Hexagonal La3NiGa5 from first principles

La3NiGa5 was modelled from Sc3PtGa5 (P-62m; itself a constructed crystal) by replacing Sc by La, then replacing Pt by Ni.

Method
VASP relaxed the cell in r2SCAN, with PBE PAW potentials (Ni, Ga_d, La), a 450 eV cutoff, Gaussian smearing of 0.1 eV. That geometry also served for MVS (VASP). A copy was also relaxed with PBEsol (VASP) and the machine-learned potential PET-OMat-S.

Computing times, on virtual CPUs of a shared AMD EPYC server
Method | k-points | One run
r2SCAN (VASP) | 6×6×8 | not given
PBEsol (VASP) | 6×6×8 | not given
MVS (VASP) | 6×6×8 | not given
PET-OMat-S | n/a | under 1 s on 1 CPU
PBEsol+DMFT (w2dynamics) | 8×6×6 | 9.1 min on 8 CPUs
One run is the wall time to compute the 9-atom cell from scratch, at fixed geometry with those k-points, plus any analysis of its bands, orbitals and charges, which differs between methods. DMFT's k-points and times are for primitive cells, which can have fewer atoms, and one run covers its bands and all the iterations of its loop.

The properties listed below are for a state with no moment on Ni. MVS is the meta-GGA “made very simple”, a forerunner of SCAN. The density of states is a broadened average over interpolated bands, and can be 20% or more from the value at the Fermi level itself.

Structure
The crystal is hexagonal (P-62m). Its primitive cell in extended XYZ format, in Å:
9
Lattice="7.2071 0 0 -3.6036 6.2415 0 0 0 4.426" pbc="T T T"
La 2.862 0 0
La 2.173 3.763 0
La -1.431 2.478 0
Ga 0 4.161 2.213
Ga 3.604 2.081 2.213
Ga 5.579 0 2.213
Ga 0.814 1.41 2.213
Ga -2.79 4.832 2.213
Ni 0 0 0

Stability
At 0 K, PET-OMat-S finds no imaginary vibration in a supercell of 18 atoms.

Properties
Property | r2SCAN | PBEsol | PET-OMat-S | MVS
Formation energy (eV/atom) | −0.639 | −0.598 | −0.581 | n/a
Volume per atom (Å³) | 22.12 | 21.25 | 22.33 | n/a
Bulk modulus (GPa) | n/a | n/a | 62 | n/a
Density of states at E_F (states/eV per atom) | 0.56 | 0.69 | n/a | 0.43

It has no band gap in r2SCAN, and the states at the Fermi level are mainly La d, Ga p and Ni d. Dynamical mean-field theory (PBEsol+DMFT in w2dynamics; U = 8.5 eV and J = 0.93 eV on Ni d; no 4f states) describes the paramagnet at 600 K. Such results depend on U and J. The paramagnet is a Fermi liquid. It has a mass enhancement of 1.1 and no large unscreened d moment.